Relaxed structures from a DFT study of the reaction N2(g) → N2* (addition to dangling bonds; one N atom bonds to each site) at two neighbouring top atoms (bare C and bare C) on otherwise H-covered 4H-SiC(000-1)

They can include metastable forms and reference structures, such as a clean host or a free molecule. Learned potentials proposed many of the starting structures, and made any amorphous part.

A slab (C48H22N2Si48, net moment 2 μB), relaxed in r2SCAN+rVV10 with the first 36 atoms held:
120
Lattice="10.6518 0 0 -5.3259 9.2247 0 0 0 25" pbc="T T F"
H 3.551 0 6
H 8.877 0 6
H 0.888 1.538 6
H 6.213 1.538 6
H -1.775 3.075 6
H 3.551 3.075 6
H 0.888 4.612 6
H 6.213 4.612 6
H -1.775 6.15 6
H 3.551 6.15 6
H -4.438 7.687 6
H 0.888 7.687 6
Si 3.551 0 7.49
Si 8.877 0 7.49
Si 0.888 1.538 7.49
Si 6.213 1.538 7.49
Si -1.775 3.075 7.49
Si 3.551 3.075 7.49
Si 0.888 4.612 7.49
Si 6.213 4.612 7.49
Si -1.775 6.15 7.49
Si 3.551 6.15 7.49
Si -4.438 7.687 7.49
Si 0.888 7.687 7.49
C 0 0 8.117
C 5.326 0 8.117
C 2.663 1.538 8.117
C 7.989 1.538 8.117
C 0 3.075 8.117
C 5.326 3.075 8.117
C -2.663 4.612 8.117
C 2.663 4.612 8.117
C 0 6.15 8.117
C 5.326 6.15 8.117
C -2.663 7.687 8.117
C 2.663 7.687 8.117
Si 0 -0.001 10.007
Si 5.325 0 10.008
Si 2.664 1.538 10.009
Si 7.99 1.538 10.007
Si 0 3.076 10.007
Si 5.325 3.075 10.008
Si -2.663 4.612 10.007
Si 2.663 4.612 10.008
Si 5.326 6.149 10.007
Si 0 6.15 10.007
Si -2.663 7.687 10.008
Si 2.663 7.688 10.007
C 3.55 -0.001 10.644
C 8.877 0 10.642
C 0.887 1.538 10.639
C 6.215 1.538 10.639
C -1.775 3.075 10.642
C 3.55 3.076 10.644
C 0.887 4.613 10.641
C 6.214 4.612 10.641
C -1.776 6.149 10.641
C 3.55 6.151 10.641
C -4.439 7.686 10.641
C 0.888 7.687 10.641
Si 8.876 0 12.526
Si 0.882 1.538 12.522
Si 6.221 1.538 12.522
Si -1.775 3.075 12.526
Si 3.55 3.079 12.532
Si 0.885 4.614 12.525
Si 6.217 4.614 12.525
Si -1.775 6.146 12.524
Si 3.55 6.153 12.524
Si 0.891 7.686 12.524
Si 6.211 7.685 12.524
Si -1.776 9.221 12.532
C 1.767 0 13.148
C 4.447 1.538 13.137
C 1.767 3.075 13.148
C 4.443 4.621 13.148
C -0.883 7.679 13.148
C 9.761 1.538 13.156
C 7.102 3.076 13.156
C -0.889 4.611 13.157
C 1.777 6.149 13.157
C -3.549 6.151 13.156
C 4.437 7.688 13.156
C 1.776 9.224 13.156
Si 9.76 1.538 15.047
Si 7.102 3.076 15.047
Si -0.889 4.611 15.048
Si 1.777 6.148 15.048
Si -3.548 6.152 15.048
Si 4.437 7.689 15.048
Si 1.776 9.223 15.047
Si 1.762 0.001 15.052
Si 4.453 1.537 15.057
Si 1.762 3.074 15.053
Si 4.446 4.626 15.053
Si -0.88 7.674 15.052
C 3.551 3.079 15.492
C -1.776 9.221 15.489
C 8.876 0 15.643
C -1.776 3.075 15.644
C 0.885 4.614 15.647
C 6.218 4.614 15.647
C -1.776 6.146 15.648
C 3.55 6.154 15.648
C 0.892 7.686 15.647
C 6.211 7.685 15.647
C 0.881 1.537 15.65
C 6.222 1.538 15.65
H 8.876 0.001 16.744
H 0.874 1.539 16.75
H 6.229 1.535 16.75
H -1.775 3.074 16.744
H 0.884 4.615 16.748
H 6.22 4.614 16.747
H -1.776 6.144 16.748
H 3.549 6.158 16.748
H 0.893 7.687 16.747
H 6.209 7.684 16.747
N 3.97 1.044 18.68
N 3.063 1.653 18.719
